Relaxed surfaces of SrAl2Sb2O7 (R-3)

Miller indices refer to the conventional cell with roughly a = 5.4 Å, c = 22.7 Å. A slab's termination, or an adsorbate's site, needn't be the most stable one. Unless it was free, the lattice is the bulk crystal's, which may come from another functional.

A (0001) slab (8 Al, 28 O, 8 Sb and 4 Sr atoms), relaxed in r2SCAN:
48
Lattice="5.3809 0 0 0 9.3199 0 0 0 30.7773" pbc="T T F"
Sr 0.197 9.213 8.532
O 1.376 6.757 8.874
O 4.885 4.449 9.057
O 4.155 7.32 9.092
O 1.351 2.175 9.243
O 4.146 1.624 9.441
Al 5.309 6.05 9.564
O 2.102 9.064 9.959
Al 2.594 1.399 10.198
Sb 5.295 3.015 10.262
Sb 2.609 7.225 10.296
O 0.109 6.133 11.305
O 2.611 1.814 11.852
Sb 2.799 4.512 12.819
Sb 5.29 0.127 12.88
Al 0.087 6.224 13.033
Al 2.613 1.562 13.562
O 0.642 7.797 13.632
O 3.875 5.896 13.728
O 1.16 5.023 13.777
O 3.642 0.177 13.951
O 0.928 1.327 14.05
O 3.238 3.116 14.148
Sr 2.638 7.519 15.288
Sr 0.053 3.354 15.489
O 4.833 7.758 16.629
O 1.763 0.226 16.727
O 4.43 1.377 16.826
O 4.197 4.977 17.05
O 1.53 5.851 17
O 2.048 3.077 17.145
Al 0.078 9.312 17.216
Al 2.603 4.65 17.744
Sb 2.782 1.426 17.897
Sb 5.272 6.362 17.959
O 0.08 9.059 18.925
O 2.582 4.74 19.472
Sb 0.081 3.648 20.481
Sb 2.777 7.858 20.515
Al 0.096 0.154 20.579
O 0.589 1.809 20.818
Al 2.762 4.823 21.213
O 3.925 9.249 21.337
O 1.34 8.698 21.534
O 3.916 3.553 21.685
O 3.186 6.424 21.72
O 1.315 4.117 21.904
Sr 2.493 1.66 22.246

A (0001) slab (4 Al, 14 O, 4 Sb and 2 Sr atoms), relaxed in r2SCAN with the first 10 atoms held:
24
Lattice="5.3809 0 0 -2.6904 4.66 0 0 0 29.2527" pbc="T T F"
Al 2.69 1.553 11.74
O 3.737 0.258 12.339
O 1.045 1.295 12.339
O 3.289 3.107 12.339
Sr 0 3.107 13.864
O 1.645 0.258 15.389
O 4.335 1.296 15.389
O 2.091 3.106 15.389
Al 0 0 15.988
Sb 2.69 1.553 16.429
O 2.036 0.04 7.715
O 4.328 1.743 7.715
O 1.707 2.876 7.715
Al 2.69 1.553 8.291
Sb 0 3.107 8.476
O 2.69 1.553 10.036
Sb 0 0 11.265
O 0 0 17.718
Sb 0 3.107 18.836
Al 0 0 19.408
O 0.486 1.57 20.064
O -1.574 3.455 20.064
O 1.088 4.296 20.064
Sr 2.69 1.553 21.052

A (0001) slab (4 Al, 14 O, 4 Sb and 2 Sr atoms), relaxed in r2SCAN with the first 10 atoms held:
24
Lattice="5.3809 0 0 -2.6904 4.66 0 0 0 29.2527" pbc="T T F"
Al 2.69 1.553 11.74
O 3.737 0.258 12.339
O 1.045 1.295 12.339
O 3.289 3.107 12.339
Sr 0 3.107 13.864
O 1.645 0.258 15.389
O 4.335 1.296 15.389
O 2.091 3.106 15.389
Al 0 0 15.988
Sb 2.69 1.553 16.429
O 2.034 0.039 7.721
O 4.33 1.742 7.721
O 1.707 2.879 7.721
Al 2.69 1.553 8.292
Sb 0 3.107 8.485
O 2.69 1.553 10.038
Sb 0 0 11.262
O 0 0 17.724
Sb 0 3.107 18.899
Al 0 0 19.419
O 0.533 1.564 20.063
O -1.602 3.416 20.063
O 1.069 4.34 20.063
Sr 2.69 1.553 21.216

A (11-23) slab (10 Al, 35 O, 10 Sb and 5 Sr atoms), relaxed in r2SCAN with the first 23 atoms held:
60
Lattice="8.2926 0 0 1.7458 9.155 0 0 0 27.6746" pbc="T T F"
Sr 6.547 5.077 11.509
O 4.066 0.806 11.571
O 4.455 3.632 11.993
O 5.133 7.191 11.992
Al 9.098 7.753 12.211
Sb 8.343 1.572 12.356
O 2.401 7.449 12.779
Sb 3.005 4.171 13.201
Al 3.996 7.145 13.347
O 6.893 2.111 13.565
O 7.96 7.707 13.566
Sr 4.801 0.666 14.049
O 7.282 4.937 13.987
O 4.066 5.549 14.11
O 3.388 2.779 14.532
O 4.455 8.376 14.532
Al 7.352 3.342 14.75
Sb 8.343 6.316 14.896
O 0.655 3.038 15.318
Sb 3.005 8.915 15.741
Al 2.25 2.734 15.887
O 6.214 3.296 16.105
O 6.893 6.854 16.104
O 6.758 5.604 6.928
Sb 6.232 3.839 7.853
Al 6.886 6.6 8.372
O 8.511 7.362 8.416
O 7.781 2.609 8.453
O 1.037 4.722 9.024
Sr 6.368 0.611 9.166
O 6.247 5.199 9.296
O 6.131 8.02 9.253
O 5.064 2.554 9.408
Sb 1.574 6.458 9.476
Al 0.729 3.141 9.632
O 2.209 2.433 10.254
Sb 4.781 8.557 10.571
Al 3.908 2.434 10.682
O 7.994 3.02 11.136
O 8.661 6.516 11.077
O 7.268 0.198 11.463
Sr 4.914 5.533 16.256
O 2.318 1.145 16.648
O 5.478 0.435 16.847
O 2.745 3.924 17.133
O 3.4 7.494 17.053
Al 7.442 7.92 17.471
Sb 6.404 2.003 17.58
O 9.049 7.725 18.09
Sb 1.026 4.156 18.51
Al 2.357 7.212 18.475
O 4.792 2.492 18.589
Al 3.694 3.88 18.715
Sr 3.108 0.685 18.797
O 4.879 5.188 18.81
O 6.223 7.754 18.772
O 2.255 5.54 19.071
O 2.289 2.997 19.495
O 3.555 7.824 19.693
Sb 5.151 6.689 20.018

A (11-23) slab (10 Al, 35 O, 10 Sb and 5 Sr atoms), relaxed in r2SCAN with the first 23 atoms held:
60
Lattice="8.2926 0 0 1.7458 9.155 0 0 0 27.6746" pbc="T T F"
Sr 6.547 5.077 11.509
O 4.066 0.806 11.571
O 4.455 3.632 11.993
O 5.133 7.191 11.992
Al 9.098 7.753 12.211
Sb 8.343 1.572 12.356
O 2.401 7.449 12.779
Sb 3.005 4.171 13.201
Al 3.996 7.145 13.347
O 6.893 2.111 13.565
O 7.96 7.707 13.566
Sr 4.801 0.666 14.049
O 7.282 4.937 13.987
O 4.066 5.549 14.11
O 3.388 2.779 14.532
O 4.455 8.376 14.532
Al 7.352 3.342 14.75
Sb 8.343 6.316 14.896
O 0.655 3.038 15.318
Sb 3.005 8.915 15.741
Al 2.25 2.734 15.887
O 6.214 3.296 16.105
O 6.893 6.854 16.104
O 6.755 5.598 6.929
Sb 6.226 3.835 7.861
Al 6.879 6.599 8.37
O 8.505 7.36 8.414
O 7.775 2.607 8.457
O 1.029 4.721 9.021
Sr 6.364 0.606 9.166
O 6.124 8.022 9.247
O 6.238 5.2 9.298
O 5.065 2.556 9.408
Sb 1.569 6.455 9.473
Al 0.728 3.139 9.632
O 2.211 2.435 10.25
Sb 4.779 8.557 10.573
Al 3.907 2.435 10.682
O 7.995 3.022 11.138
O 8.66 6.516 11.076
O 7.271 0.197 11.461
Sr 4.903 5.544 16.261
O 2.305 1.147 16.664
O 5.406 0.439 16.778
O 3.363 7.475 17.038
O 2.814 3.871 17.176
Al 7.414 7.948 17.444
Sb 6.487 1.917 17.495
O 9.038 7.933 18.038
Al 2.287 7.28 18.458
O 4.953 2.404 18.628
Sb 1.095 4.099 18.612
Al 3.842 3.739 18.683
Sr 3.148 0.673 18.794
O 4.801 5.192 18.798
O 6.205 7.724 18.75
O 2.022 5.676 19.113
O 2.464 3.037 19.585
O 3.531 7.86 19.658
Sb 5.092 6.692 20.001

A (11-20) slab (8 Al, 28 O, 8 Sb and 4 Sr atoms), relaxed in r2SCAN with the first 20 atoms held:
48
Lattice="8.2926 0 0 -3.4915 8.6412 0 0 0 25.5636" pbc="T T F"
O -0.332 4.892 10.838
Sr 0 0 11.437
Sb 4.751 1.92 11.437
Al 0.805 3.676 11.437
O 2.401 4.321 11.437
Al 3.996 4.965 11.437
Sb 0.05 6.722 11.437
O 5.133 3.749 12.036
O 6.2 1.108 12.482
O 4.066 6.391 12.483
O 0.347 3.212 13.082
O -1.011 6.571 13.081
O 1.413 0.572 13.528
O 4.146 0 14.127
Al 5.742 0.645 14.127
Sb 1.796 2.401 14.127
Sr -1.746 4.321 14.127
Sb 3.005 6.24 14.127
Al -0.941 7.997 14.127
O 3.388 8.07 14.726
O 0.095 3.123 7.671
O -2.052 6.445 8.075
O 1.365 0.545 8.225
Sb 4.283 6.319 8.196
Sb 1.592 2.433 8.575
O 0.591 8.02 8.556
Al -1.159 7.852 8.714
Al 5.539 0.064 9.025
Sr -1.568 3.975 8.983
O 3.528 7.855 9.237
O 5.693 1.672 9.689
O 4.537 5.224 9.776
O 0.62 2.292 10.38
O -1.383 7.618 10.483
O 4.439 5.344 15.08
O 5.927 2.029 15.184
O -1.482 7.737 15.788
O 0.854 2.649 15.875
O -0.472 5.107 16.327
Al 1.008 4.257 16.539
Sr 8.115 0.346 16.581
Al 4.214 5.11 16.849
Sb 4.955 1.887 16.989
O 2.464 4.941 17.008
O 5.181 3.776 17.338
Sb -1.228 6.643 17.368
O 5.108 6.517 17.489
O 6.452 1.198 17.892

A (10-11) slab (12 Al, 42 O, 12 Sb and 6 Sr atoms), relaxed in r2SCAN with the first 30 atoms held:
72
Lattice="5.3809 0 0 0 15.688 0 0 0 29.103" pbc="T T F"
O 4.782 2.417 11.966
O 2.091 10.261 11.966
Sr 2.69 0.923 12.268
Sr 0 8.767 12.268
O 3.289 7.272 12.569
O 0.599 15.116 12.569
Sb 0 3.744 13.282
Sb 2.69 11.588 13.282
O 1.644 2.776 13.741
O 4.335 10.62 13.741
Al 2.69 6.993 14.211
Al 0 14.837 14.211
O 1.045 7.631 14.345
O 3.736 15.475 14.345
O 2.69 5.306 14.552
O 0 13.15 14.552
O 4.336 2.981 14.758
O 1.645 10.825 14.758
Al 2.69 3.62 14.892
Al 0 11.464 14.892
O 3.737 7.836 15.362
O 1.046 15.68 15.362
Sb 0 6.868 15.821
Sb 2.69 14.712 15.821
O 2.091 3.34 16.534
O 4.782 11.184 16.534
Sr 0 1.846 16.835
Sr 2.69 9.69 16.835
O 3.289 0.351 17.137
O 0.599 8.195 17.137
O 3.058 14.571 8.046
Sr 4.992 15.589 8.378
Sb 5.149 9.151 8.516
O 5.096 7.183 8.589
Sb 2.697 3.45 8.95
O 4.335 2.313 9.176
O 1.451 9.439 9.387
Al 2.645 13.785 9.515
O 0.708 4.418 9.793
Al 5.235 5.977 9.775
O 2.821 12.104 9.899
O 0.981 14.322 9.898
O 3.545 5.202 10.044
O 1.78 2.181 10.186
O 4.154 9.508 10.178
Al 2.614 10.417 10.248
Al 0.129 2.819 10.357
O 3.738 14.698 10.734
O 0.801 6.693 11.113
Sb 5.294 13.665 11.378
Sb 2.371 5.688 11.69
Sb 3.01 4.924 17.413
Sb 0.087 12.636 17.725
O 4.579 3.919 17.99
O 1.643 11.602 18.369
Al 5.252 7.794 18.746
Al 2.767 0.195 18.855
O 1.227 1.105 18.925
O 3.6 8.432 18.917
O 1.836 5.411 19.059
O 4.4 11.979 19.205
O 2.559 14.197 19.204
Al 0.146 4.635 19.328
O 4.673 6.194 19.31
Al 2.736 12.515 19.588
O 3.929 1.173 19.716
O 1.046 8.299 19.927
Sb 2.684 7.163 20.153
O 0.285 3.429 20.514
Sb 0.232 1.461 20.587
Sr 0.388 10.712 20.725
O 2.323 11.73 21.057
